Relaxed structures from a DFT study of antisite disorder in Al8Mo3 (C2/m); long-range order parameter 0.01, where 1 is ordered and 0 random

They can include metastable forms, forms that only their symmetry keeps from distorting, and reference structures, such as a clean host or a free molecule. Many lattices were held, and may come from another functional. Learned potentials proposed many of the starting structures, and made any amorphous part.

A periodic cell (144 Al and 54 Mo atoms), relaxed in PBEsol with the lattice free:
198
Lattice="-2.2055 -9.824 -9.6462 -13.2028 5.9207 0.5049 2.171 11.8216 -9.8447" pbc="T T T"
Al -8.738 5.883 -19.023
Mo -6.885 3.969 -18.204
Al -11.48 5.96 -18.099
Al -0.737 4.067 -17.717
Mo -5.238 2.072 -17.484
Al -5.263 5.979 -17.472
Mo -9.624 7.902 -17.391
Mo -9.637 3.987 -17.182
Al -3.397 3.955 -16.734
Al -7.852 5.923 -16.488
Al -7.7 1.929 -16.411
Al -12.278 7.898 -16.401
Al -1.618 1.972 -15.964
Al -1.633 5.983 -15.894
Al -6.022 3.929 -15.635
Al -10.414 5.965 -15.575
Al -6.005 7.954 -15.591
Al -10.528 9.879 -15.568
Mo -5.837 -0.067 -15.402
Mo 0.096 3.991 -15.121
Mo -4.241 2.008 -15.02
Al -4.207 5.927 -14.863
Mo -8.642 3.954 -14.797
Al -8.633 7.972 -14.817
Al -8.508 -0.074 -14.671
Al -13.09 5.957 -14.658
Mo -2.57 0.016 -14.323
Mo -2.514 7.966 -14.285
Al -2.447 3.892 -14.111
Al -6.846 5.904 -13.887
Mo -11.16 7.886 -13.922
Al -6.766 -2.024 -13.765
Al -6.741 1.926 -13.769
Al -11.2 3.944 -13.805
Al -6.807 9.868 -13.839
Al -11.305 11.938 -13.776
Mo -11.072 -0.012 -13.742
Al -0.673 6.032 -13.471
Mo -0.774 1.911 -13.317
Mo -5.057 3.977 -13.119
Mo -4.914 -0.142 -12.991
Al -9.469 1.991 -12.987
Al -9.458 5.961 -13.05
Al -4.966 7.91 -12.98
Al -9.457 9.855 -12.978
Mo -13.734 3.967 -12.834
Al -13.68 0.012 -12.706
Al 1.111 8.073 -12.536
Al -3.088 -2.002 -12.378
Al -3.364 1.957 -12.376
Al -3.247 5.942 -12.342
Al -3.311 9.807 -12.257
Al -7.678 3.937 -12.186
Mo -7.724 -0.033 -12.098
Al -12.094 6.034 -12.099
Al -7.597 7.838 -12.128
Al -12.085 9.778 -12.137
Al -7.63 -3.975 -12.002
Mo -12.077 2.136 -12.016
Al -7.647 11.879 -12.014
Al -11.932 -1.895 -11.863
Al -1.525 7.903 -11.692
Mo -1.546 0.088 -11.574
Al -1.418 4.007 -11.579
Al -1.41 -4.012 -11.547
Mo -5.841 5.771 -11.337
Mo -10.293 7.897 -11.297
Al -5.832 -2.02 -11.249
Mo -5.879 2.065 -11.179
Al -10.233 3.963 -11.169
Al -10.247 11.793 -11.152
Mo -10.207 0.065 -11.118
Al -5.833 9.849 -11.127
Mo -10.338 -3.933 -10.915
Al -14.54 -1.848 -10.897
Al 0.334 5.888 -10.759
Al 0.327 9.913 -10.767
Al -3.982 -4.008 -10.489
Al -4.079 0.067 -10.47
Al -4.008 3.966 -10.481
Mo -3.952 -7.873 -10.356
Al -8.485 -1.96 -10.366
Al -8.441 1.955 -10.377
Al -8.423 5.995 -10.399
Mo -4.03 7.833 -10.418
Al -8.464 9.72 -10.357
Al -3.966 11.781 -10.369
Mo -8.315 -5.859 -10.258
Al -12.862 4.105 -10.293
Al -12.89 7.892 -10.262
Al -8.459 13.884 -10.176
Mo -12.829 0.126 -9.989
Mo -2.233 6.046 -9.764
Mo -2.15 9.72 -9.786
Al 2.043 11.775 -9.78
Al -2.234 -1.832 -9.709
Mo -2.056 -5.762 -9.594
Al -2.264 1.955 -9.65
Al -6.694 0.072 -9.549
Al -11.114 2.089 -9.475
Al -6.694 3.99 -9.521
Al -6.566 7.778 -9.532
Al -6.569 -7.823 -9.446
Mo -6.655 -3.989 -9.435
Al -10.973 6.025 -9.414
Al -10.974 9.681 -9.378
Al -6.542 11.922 -9.352
Al -11.085 -1.868 -9.294
Al -11.109 13.734 -9.34
Al -0.442 0.036 -8.965
Al -0.501 3.951 -8.938
Al -0.419 7.766 -8.889
Al -0.495 11.813 -8.899
Al -4.711 -5.839 -8.703
Al -4.884 -1.962 -8.742
Al -4.844 2.041 -8.677
Al -4.763 5.851 -8.703
Al -9.228 -3.915 -8.462
Al -9.289 0.129 -8.532
Al -9.246 3.965 -8.487
Mo -9.113 7.803 -8.467
Al -4.615 9.801 -8.531
Al -9.166 11.822 -8.489
Al -13.545 -1.863 -8.292
Al -13.611 2.122 -8.245
Mo 1.215 9.748 -8.168
Al -2.918 -3.78 -7.908
Mo -3.031 3.921 -7.886
Al -3.075 0.016 -7.819
Mo -7.461 2.016 -7.818
Al -2.972 7.815 -7.839
Al -7.325 9.747 -7.775
Al -7.382 5.93 -7.65
Al -7.457 -2.014 -7.628
Al -11.701 11.601 -7.571
Al -11.826 4.072 -7.513
Al -11.762 7.856 -7.517
Al -11.869 0.262 -7.431
Al -1.308 9.88 -7.198
Mo -1.18 -1.792 -7.132
Al -1.18 5.75 -7.077
Al -1.208 1.954 -7.005
Al -5.632 -3.852 -6.912
Al -5.755 0.058 -6.899
Al -5.647 3.881 -6.939
Mo -9.969 5.958 -6.8
Al -5.442 7.846 -6.755
Mo -9.87 9.756 -6.802
Al -10.079 13.82 -6.818
Al -10.14 -1.88 -6.732
Al -9.996 2.121 -6.615
Al -14.393 0.11 -6.446
Al 0.606 7.77 -6.231
Al -3.897 -1.878 -6.096
Al -3.761 1.968 -6.058
Al -3.798 5.722 -6.048
Al -8.127 11.683 -5.967
Al -8.253 0.039 -5.879
Mo -8.244 4.096 -5.831
Al -8.183 7.861 -5.849
Al -12.53 5.984 -5.652
Al -12.474 9.777 -5.738
Mo -12.643 2.251 -5.548
Mo -1.983 -0.131 -5.315
Al -1.971 3.795 -5.262
Al -2.014 -3.524 -5.19
Al -6.538 2.09 -5.164
Al -1.975 7.697 -5.232
Mo -6.451 -1.878 -5
Al -6.343 5.822 -5.025
Al -10.904 0.113 -4.884
Al -10.756 4.102 -4.856
Al -10.708 7.891 -4.861
Al -10.755 11.697 -4.932
Mo -0.192 5.669 -4.459
Mo -0.113 2.018 -4.432
Al -4.708 0.089 -4.34
Al -4.546 3.825 -4.2
Al -9.027 2.07 -3.994
Mo -8.92 5.939 -4.025
Mo -13.309 4.225 -3.744
Mo -2.889 1.8 -3.483
Mo -2.996 -1.73 -3.399
Al -2.712 5.764 -3.445
Mo -7.186 7.699 -3.306
Al -7.255 0.042 -3.207
Al -7.252 4.007 -3.138
Al -11.644 2.14 -2.999
Mo -11.472 6 -2.987
Mo -1.035 3.737 -2.644
Mo -0.958 0.199 -2.512
Al -5.411 1.993 -2.412
Al -9.882 4.002 -2.125
Al -3.582 0.072 -1.57
Al -3.544 3.811 -1.609
Al -7.936 2.025 -1.31
Mo -12.503 3.907 -1.057
Al -10.704 5.825 -0.375

A periodic cell (144 Al and 54 Mo atoms), relaxed in PBEsol with the lattice free:
198
Lattice="-6.5828 -7.8953 -9.5498 -8.8209 11.81 0.4109 6.5689 9.7544 -9.9873" pbc="T T T"
Al -8.664 13.509 -19.012
Mo -2.538 5.821 -18.485
Mo -7.059 11.315 -18.219
Mo -0.718 3.758 -17.852
Al -5.141 5.996 -17.445
Mo -5.121 9.642 -17.294
Al -3.338 3.812 -16.818
Al -3.296 7.768 -16.66
Al -7.785 13.52 -16.551
Mo -7.853 9.628 -16.31
Al -1.603 1.897 -16.019
Al -1.558 5.652 -15.954
Mo -1.702 9.842 -15.966
Al -5.88 3.832 -15.878
Al -5.955 15.56 -15.737
Mo -5.881 7.806 -15.555
Mo -6.082 11.626 -15.616
Mo 0.291 3.843 -15.493
Mo -10.513 9.641 -15.437
Al -4.273 1.844 -15.141
Al 0.048 7.866 -15.061
Mo -4.061 5.789 -14.947
Al -4.193 9.818 -14.777
Mo -4.274 13.663 -14.837
Al -8.753 11.598 -14.733
Al -8.594 7.764 -14.553
Al 1.846 5.797 -14.371
Mo -2.544 0.101 -14.202
Al -2.433 7.836 -14.167
Mo -2.42 3.665 -14.13
Al -2.449 11.822 -14.145
Al -6.881 13.687 -14.017
Al -6.756 1.867 -13.935
Al -6.653 5.812 -13.94
Al -6.791 9.734 -13.801
Al -11.375 7.799 -13.57
Al -0.648 1.863 -13.478
Mo -0.808 5.877 -13.379
Mo -5.128 -0.164 -13.273
Al -0.761 9.844 -13.335
Al -4.997 3.831 -13.223
Mo -5.029 11.824 -13.141
Al -5.056 15.618 -13.082
Al -5.01 7.747 -13.038
Mo -9.527 9.748 -12.917
Al 0.939 3.88 -12.796
Al -9.2 5.826 -12.675
Al 1.066 7.723 -12.47
Al 1.253 11.768 -12.362
Al -3.282 -1.883 -12.324
Al -3.373 1.821 -12.319
Al -3.294 5.684 -12.35
Al -7.66 11.732 -12.264
Al -3.222 13.809 -12.259
Al -3.249 17.516 -12.281
Al -7.613 -0.086 -12.211
Al -3.265 9.923 -12.234
Mo -7.424 3.814 -12.092
Al -12.159 5.876 -11.916
Al -7.679 7.925 -11.919
Al 2.903 5.626 -11.722
Mo -1.32 15.782 -11.676
Al -1.497 -0.044 -11.618
Al -1.567 3.765 -11.518
Al -1.505 7.77 -11.545
Mo 2.916 9.646 -11.537
Al -1.415 11.833 -11.418
Mo -5.916 1.837 -11.304
Al -5.822 13.669 -11.293
Al -5.79 -1.902 -11.247
Al -5.957 5.878 -11.201
Al -5.775 9.944 -11.224
Al -10.247 7.873 -11.052
Al -10.099 3.919 -11.027
Al 0.358 1.883 -10.825
Al 0.289 5.675 -10.787
Al 4.807 7.605 -10.8
Al 0.356 9.743 -10.712
Mo -4.235 3.789 -10.594
Al 0.413 13.875 -10.577
Al -4.128 -3.917 -10.462
Al -4.075 7.775 -10.479
Mo -4.186 15.633 -10.467
Al -8.477 9.997 -10.354
Mo -3.94 11.858 -10.417
Al -8.439 -1.943 -10.348
Mo -4.055 0.009 -10.343
Al -8.402 1.933 -10.287
Mo -12.752 3.822 -10.078
Mo -8.47 6.056 -10.018
Al 2.17 7.706 -9.814
Al 2.252 11.78 -9.766
Mo -6.734 -3.932 -9.704
Al -2.344 5.718 -9.73
Al -2.263 9.803 -9.652
Al -2.196 14.09 -9.662
Al -2.279 -1.885 -9.647
Mo -2.133 1.784 -9.647
Mo -2.328 17.291 -9.649
Al -6.663 0.024 -9.466
Al -6.721 3.965 -9.481
Al -6.716 15.561 -9.473
Al -11.073 5.867 -9.39
Al -6.582 11.833 -9.431
Al -10.882 -2.001 -9.325
Mo -10.943 1.919 -9.321
Al -6.581 7.876 -9.323
Al 4.009 9.657 -8.986
Mo -0.414 3.756 -8.899
Al -0.435 7.762 -8.935
Al -0.338 11.792 -8.816
Mo -0.292 15.897 -8.792
Al -4.847 1.991 -8.69
Mo -4.811 -1.85 -8.634
Al -4.825 5.83 -8.616
Al -4.781 9.867 -8.599
Al -4.743 13.777 -8.634
Al -4.893 17.477 -8.558
Mo -9.246 0.018 -8.491
Al -9.278 3.961 -8.501
Mo -9.222 11.803 -8.527
Al -9.268 8.004 -8.412
Mo -13.463 5.806 -8.258
Mo 1.4 9.732 -8.25
Al -3.011 3.79 -8.015
Al 1.372 5.719 -8.003
Al -2.944 11.841 -7.874
Al -7.401 -1.929 -7.782
Al -3.023 -0.003 -7.789
Al -2.954 7.794 -7.796
Al -3.057 19.307 -7.832
Al -7.473 2.043 -7.635
Al -7.398 6.001 -7.566
Al -7.445 13.679 -7.575
Mo -3.099 15.738 -7.629
Al -11.817 3.772 -7.5
Al -11.839 7.93 -7.533
Al -7.369 9.969 -7.519
Mo -1.194 5.666 -7.314
Al -5.637 -3.935 -7.165
Mo 3.244 7.686 -7.152
Al -1.221 1.772 -6.986
Al -1.129 9.78 -7.033
Al -1.154 13.957 -7.024
Mo -10.091 5.977 -6.9
Al -5.673 0.006 -6.821
Al -5.557 11.892 -6.76
Al -10.082 1.972 -6.682
Al -5.578 3.898 -6.735
Mo -5.523 7.945 -6.731
Al -5.601 15.54 -6.611
Al -9.954 10.098 -6.506
Al 0.512 7.752 -6.41
Al 0.588 3.794 -6.169
Al -3.722 5.886 -6.053
Al -3.767 -1.906 -6.031
Al -3.735 9.901 -5.999
Al -3.782 1.826 -5.892
Al -8.345 4.063 -5.949
Al -8.153 7.928 -5.887
Al -3.776 13.773 -5.892
Mo -8.165 11.841 -5.663
Al -2.115 3.899 -5.429
Al 2.366 5.819 -5.353
Mo -2.003 7.884 -5.2
Al -1.865 11.859 -5.136
Al -6.392 1.973 -5.014
Al -6.247 5.902 -5.037
Al -10.795 7.845 -4.99
Mo -6.373 10.103 -4.973
Mo -1.986 -0.063 -4.885
Mo -6.444 13.583 -4.923
Al -0.322 5.845 -4.641
Al -0.176 1.938 -4.312
Mo -4.563 3.859 -4.222
Al -9.008 5.922 -4.225
Al -4.547 7.981 -4.221
Al -4.595 -0.077 -4.124
Al -4.526 11.864 -4.123
Al -8.95 9.834 -3.966
Mo 1.407 4.079 -3.47
Al -2.852 5.849 -3.484
Al -2.826 -2.074 -3.366
Al -2.815 1.931 -3.353
Mo -7.122 7.89 -3.425
Al -2.672 9.855 -3.415
Al -7.14 3.987 -3.301
Al -7.15 11.777 -3.033
Al -1.043 3.954 -2.663
Al -5.296 5.876 -2.451
Al -1.018 -0.085 -2.416
Al -5.404 9.821 -2.369
Al 0.787 1.931 -1.605
Mo -3.446 3.898 -1.562
Al -3.559 7.922 -1.532
Al -7.952 9.618 -1.311
Al -1.82 1.876 -0.739
Mo -6.066 7.78 -0.618

A periodic cell (144 Al and 54 Mo atoms), relaxed in PBEsol with the lattice free:
198
Lattice="-2.2331 -9.7943 -9.644 -13.27 5.9148 0.4726 6.5709 9.8128 -9.9898" pbc="T T T"
Al 1.853 -0.118 -18.519
Al 3.582 2.041 -17.84
Al -0.852 3.985 -17.586
Mo -5.394 5.66 -17.504
Mo -9.726 3.905 -17.033
Al 0.983 2.137 -16.861
Al 1.01 -1.982 -16.713
Al -3.511 3.923 -16.709
Al -7.881 1.927 -16.484
Al -7.952 5.926 -16.499
Mo 2.86 4.049 -16.133
Al 2.862 0.007 -15.902
Al -6.161 7.829 -15.895
Al -1.618 1.991 -15.847
Al -1.682 5.906 -15.768
Al -6.215 3.914 -15.625
Al 0.203 -0.022 -15.104
Mo 0.101 4.04 -14.969
Al -4.262 1.952 -14.926
Al -4.385 5.916 -14.877
Mo -8.708 7.987 -14.824
Al -8.652 3.786 -14.577
Al 1.933 2.099 -14.371
Mo 2.036 -2.032 -14.26
Mo -2.515 -0.013 -14.254
Mo 1.958 5.808 -14.24
Al -2.438 3.942 -13.984
Al -2.39 7.984 -14.038
Mo -6.873 9.736 -13.979
Mo -6.841 1.726 -13.893
Al -6.986 6.029 -13.815
Al 3.817 3.921 -13.463
Al -0.616 -1.811 -13.318
Al -0.708 1.819 -13.287
Al -5.051 -0.055 -13.17
Al -0.599 5.942 -13.17
Al -5.021 -3.789 -13.149
Al -5.103 3.857 -13.101
Al -9.43 1.841 -12.966
Al -5.168 7.89 -13.016
Al -9.496 5.944 -12.945
Mo -9.455 -1.795 -12.817
Al 1.189 -0.027 -12.456
Mo -3.212 -1.862 -12.384
Al 1.083 3.889 -12.43
Al -3.207 1.82 -12.287
Mo -7.729 -3.601 -12.243
Al -3.283 5.956 -12.239
Mo 1.186 7.803 -12.242
Al -3.28 9.901 -12.152
Al -7.717 11.829 -12.179
Al -7.58 3.745 -12.096
Mo -7.693 -0.048 -12.037
Al -12.09 2.088 -11.942
Mo -7.842 7.877 -11.937
Mo -12.226 -1.914 -11.813
Al 2.96 5.864 -11.683
Al -1.48 -3.861 -11.596
Al 2.915 1.961 -11.64
Al -1.524 3.936 -11.383
Al -1.435 7.967 -11.384
Al -6.02 9.813 -11.363
Al -5.958 -5.621 -11.288
Mo -5.79 -1.95 -11.294
Mo -1.478 -0.095 -11.281
Al -5.875 1.853 -11.283
Al -10.343 -3.771 -11.162
Al -10.258 3.854 -11.189
Al -5.971 5.83 -11.167
Al -10.363 0.027 -11.038
Mo 4.725 7.834 -10.854
Mo -3.978 -3.928 -10.622
Al 0.436 -1.894 -10.56
Al 0.223 1.934 -10.577
Al 0.354 5.847 -10.597
Mo 0.374 9.954 -10.617
Al -4.102 11.934 -10.517
Al -4.12 -0.111 -10.428
Al -4.189 3.921 -10.421
Al -4.031 7.872 -10.443
Al -4.172 -7.722 -10.315
Mo -8.504 1.907 -10.294
Al -8.47 5.837 -10.311
Al -8.554 9.848 -10.319
Al -8.352 -1.916 -10.211
Al -12.904 0.062 -10.148
Al 6.474 9.764 -9.925
Al 2.161 3.904 -9.817
Al 2.241 7.881 -9.817
Al -2.323 -2.033 -9.71
Mo -2.273 10.047 -9.661
Al -2.221 -5.758 -9.619
Al -2.393 1.898 -9.577
Al -2.268 5.919 -9.612
Al -6.676 -7.69 -9.469
Mo -6.774 3.699 -9.496
Al -6.623 7.817 -9.534
Al -6.759 11.872 -9.495
Mo -6.795 -3.917 -9.362
Mo -6.652 0.076 -9.336
Mo -11.105 1.994 -9.292
Al -11.017 6.02 -9.339
Al -11.198 -2.055 -9.243
Mo -0.268 7.859 -9.033
Al -0.465 11.933 -9.018
Al 3.995 5.996 -8.925
Al -0.367 -3.862 -8.832
Mo -5.01 -2.26 -8.802
Al -0.432 0.088 -8.762
Al -0.541 3.862 -8.757
Al -4.809 9.889 -8.787
Al -4.77 -5.572 -8.668
Mo -9.22 7.909 -8.683
Mo -5.099 13.8 -8.691
Mo -4.836 5.922 -8.641
Mo -13.74 -1.96 -8.536
Al -4.913 1.949 -8.545
Al -9.293 3.861 -8.515
Al -9.361 -3.96 -8.45
Al -9.262 0.049 -8.444
Al 1.47 9.863 -8.14
Mo 1.308 2.085 -8.013
Al 1.364 5.936 -8.017
Al -2.904 7.926 -8.041
Al -3.157 11.963 -7.977
Mo -3.133 -0.173 -7.919
Mo -2.846 -3.806 -7.795
Al -3.155 3.968 -7.818
Al -7.413 5.887 -7.831
Al -7.495 9.805 -7.808
Mo -7.557 -2.04 -7.639
Al -11.909 0.022 -7.637
Al -7.465 1.998 -7.556
Al -11.797 3.977 -7.494
Al -1.141 9.834 -7.264
Al 3.142 3.911 -7.225
Al -1.166 -5.875 -7.086
Al -1.139 5.962 -7.119
Al -1.175 -1.894 -7.019
Al -5.448 7.969 -6.996
Al -5.651 -0.229 -6.864
Al -1.234 1.934 -6.932
Al -5.648 -3.922 -6.808
Al -10.123 6.103 -6.794
Al -10.086 -2.016 -6.708
Mo -10.095 1.952 -6.665
Mo -5.674 3.936 -6.685
Al 0.558 7.995 -6.437
Mo 0.595 3.984 -6.262
Mo -3.633 9.883 -6.326
Mo 0.58 0.023 -6.231
Al -3.865 -2.025 -6.057
Al -3.903 1.893 -6.098
Al -3.822 5.962 -6.147
Mo -8.307 7.967 -6.081
Al -8.276 4.023 -5.959
Mo -8.244 -0.017 -5.938
Mo -8.237 11.565 -5.913
Al -12.602 1.853 -5.669
Al 2.454 5.838 -5.441
Al -2.033 7.909 -5.373
Mo -6.426 6.156 -5.304
Al -1.963 -3.936 -5.211
Al -2.056 0.016 -5.245
Al -1.925 3.924 -5.235
Mo -6.467 9.679 -5.197
Al -6.444 1.86 -5.073
Mo -6.422 -2.05 -5.018
Al -10.895 -0.051 -5
Al -10.891 3.984 -4.993
Al -10.99 7.898 -4.941
Al -0.179 6.031 -4.573
Al -0.157 -1.934 -4.501
Mo -4.56 7.905 -4.356
Al -4.623 4.112 -4.28
Al -9.082 1.915 -4.181
Mo -0.278 1.908 -4.229
Al -8.978 6.187 -4.171
Al -4.804 -0.094 -4.109
Al -9.069 9.661 -4.098
Al 1.559 3.891 -3.639
Al -2.899 -1.986 -3.443
Al -2.894 1.953 -3.419
Al -7.177 4.184 -3.433
Al -11.682 5.951 -3.164
Mo -7.326 0.145 -3.115
Al -11.739 1.932 -3.117
Al -1.086 3.885 -2.599
Al -1.119 0.018 -2.52
Al -9.866 3.999 -2.452
Al -5.499 2.024 -2.418
Al 0.716 1.918 -1.765
Mo -8.06 2.227 -1.685
Al -3.653 0.016 -1.546
Al -12.524 3.974 -1.362
Al -6.319 4.16 -0.824
Al -10.68 5.817 -0.498
Mo -8.852 3.96 0.188
